Relaxed surfaces of YRhIn5 (P4/mmm)

Miller indices refer to the conventional cell with roughly a = 4.6 Å, c = 7.4 Å. A slab's termination, or an adsorbate's site, needn't be the most stable one. Unless it was free, the lattice is the bulk crystal's, which may come from another functional.

A (112) slab with O added as an adsorbate (20 In, 1 O, 4 Rh and 4 Y atoms), relaxed in RPBE with the first 14 atoms held:
29
Lattice="6.6708 0 0 0 10.1255 0 0 0 23.3502" pbc="T T F"
In 1.601 2.864 6.225
In 5.07 2.864 6.225
In 3.335 5.802 6.42
In 1.697 8.715 6.634
In 4.974 8.715 6.634
Y 0 5.819 6.796
Rh 3.335 0.876 6.926
In 1.614 0.626 8.971
In 5.057 0.626 8.971
Y 3.335 3.452 9.123
In 0 3.532 9.154
Rh 0 8.498 9.16
In 1.767 6.404 9.365
In 4.904 6.404 9.365
In 5.01 8.587 11.365
In 3.149 1.381 11.643
In 1.532 8.582 11.569
Rh 3.315 6.454 11.685
In 1.633 4.204 11.764
In 4.916 4.209 11.924
Y 6.383 1.285 12.457
Rh 0.093 4.111 13.946
In 5.273 6.482 14.059
Y 3.7 9.475 14.057
O 5.473 0.491 14.258
In 2.035 6.051 14.259
In 0.471 8.918 14.747
In 1.9 2.248 14.75
In 4.827 2.834 15.216

A (112) slab with O added as an adsorbate (20 In, 1 O, 4 Rh and 4 Y atoms), relaxed in RPBE with the first 14 atoms held:
29
Lattice="6.6708 0 0 0 10.1255 0 0 0 23.3502" pbc="T T F"
In 1.601 2.864 6.225
In 5.07 2.864 6.225
In 3.335 5.802 6.42
In 1.697 8.715 6.634
In 4.974 8.715 6.634
Y 0 5.819 6.796
Rh 3.335 0.876 6.926
In 1.614 0.626 8.971
In 5.057 0.626 8.971
Y 3.335 3.452 9.123
In 0 3.532 9.154
Rh 0 8.498 9.16
In 1.767 6.404 9.365
In 4.904 6.404 9.365
In 1.624 8.613 11.476
In 5.127 8.591 11.509
In 3.348 1.319 11.719
Y 6.661 1.426 11.745
Rh 3.328 6.478 11.713
In 1.683 4.232 11.821
In 4.926 4.202 11.857
Rh 0.008 3.952 13.907
In 5.198 6.299 14.09
Y 3.531 9.215 14.208
In 1.799 6.101 14.258
In 1.783 2.062 14.592
In 0.253 9.127 14.56
In 4.831 2.275 14.914
O 5.074 0.024 15.234

A (112) slab with O added as an adsorbate (20 In, 1 O, 4 Rh and 4 Y atoms), relaxed in RPBE with the first 14 atoms held:
29
Lattice="6.6708 0 0 0 10.1255 0 0 0 23.3502" pbc="T T F"
In 1.601 2.864 6.225
In 5.07 2.864 6.225
In 3.335 5.802 6.42
In 1.697 8.715 6.634
In 4.974 8.715 6.634
Y 0 5.819 6.796
Rh 3.335 0.876 6.926
In 1.614 0.626 8.971
In 5.057 0.626 8.971
Y 3.335 3.452 9.123
In 0 3.532 9.154
Rh 0 8.498 9.16
In 1.767 6.404 9.365
In 4.904 6.404 9.365
In 1.616 8.613 11.462
In 5.116 8.612 11.458
In 3.309 1.352 11.718
Y 6.659 1.382 11.791
In 1.728 4.23 11.837
In 4.978 4.202 11.811
Rh 3.367 6.516 11.787
Rh 0.009 4.108 13.911
In 1.597 6.322 14.131
In 4.918 6.136 14.217
Y 3.461 9.177 14.164
In 0.2 9.326 14.502
In 4.985 2.119 14.607
In 1.848 2.324 14.761
O 5.035 8.23 15.117

A (112) slab with CO added as an adsorbate (1 C, 20 In, 1 O, 4 Rh and 4 Y atoms), relaxed in RPBE with the first 14 atoms held:
30
Lattice="6.6708 0 0 0 10.1255 0 0 0 23.3502" pbc="T T F"
In 1.601 2.864 6.225
In 5.07 2.864 6.225
In 3.335 5.802 6.42
In 1.697 8.715 6.634
In 4.974 8.715 6.634
Y 0 5.819 6.796
Rh 3.335 0.876 6.926
In 1.614 0.626 8.971
In 5.057 0.626 8.971
Y 3.335 3.452 9.123
In 0 3.532 9.154
Rh 0 8.498 9.16
In 1.767 6.404 9.365
In 4.904 6.404 9.365
In 1.598 8.591 11.463
In 5.072 8.591 11.463
Y 0 1.381 11.687
In 3.336 1.362 11.665
Rh 3.335 6.436 11.662
In 1.683 4.221 11.959
In 4.988 4.22 11.96
Y 3.336 9.283 14.045
In 1.687 6.448 14.128
In 4.985 6.449 14.128
Rh 0 4.13 14.263
In 0.001 9.235 14.429
In 1.751 1.994 14.542
In 4.921 1.993 14.543
C 0 4.36 16.118
O 0.001 4.51 17.276

A (112) slab (20 In, 4 Rh and 4 Y atoms), relaxed in RPBE with the first 14 atoms held:
28
Lattice="6.6708 0 0 0 10.1255 0 0 0 23.3502" pbc="T T F"
In 1.601 2.864 6.225
In 5.07 2.864 6.225
In 3.335 5.802 6.42
In 1.697 8.715 6.634
In 4.974 8.715 6.634
Y 0 5.819 6.796
Rh 3.335 0.876 6.926
In 1.614 0.626 8.971
In 5.057 0.626 8.971
Y 3.335 3.452 9.123
In 0 3.532 9.154
Rh 0 8.498 9.16
In 1.767 6.404 9.365
In 4.904 6.404 9.365
In 1.575 8.596 11.484
In 5.095 8.596 11.484
In 3.336 1.34 11.687
Y 0 1.413 11.725
Rh 3.335 6.494 11.691
In 1.721 4.243 11.88
In 4.95 4.243 11.881
Rh 0 4.017 13.927
Y 3.336 9.183 14.048
In 1.64 6.288 14.222
In 5.033 6.288 14.223
In 0.001 9.208 14.398
In 1.74 2.033 14.614
In 4.932 2.033 14.615
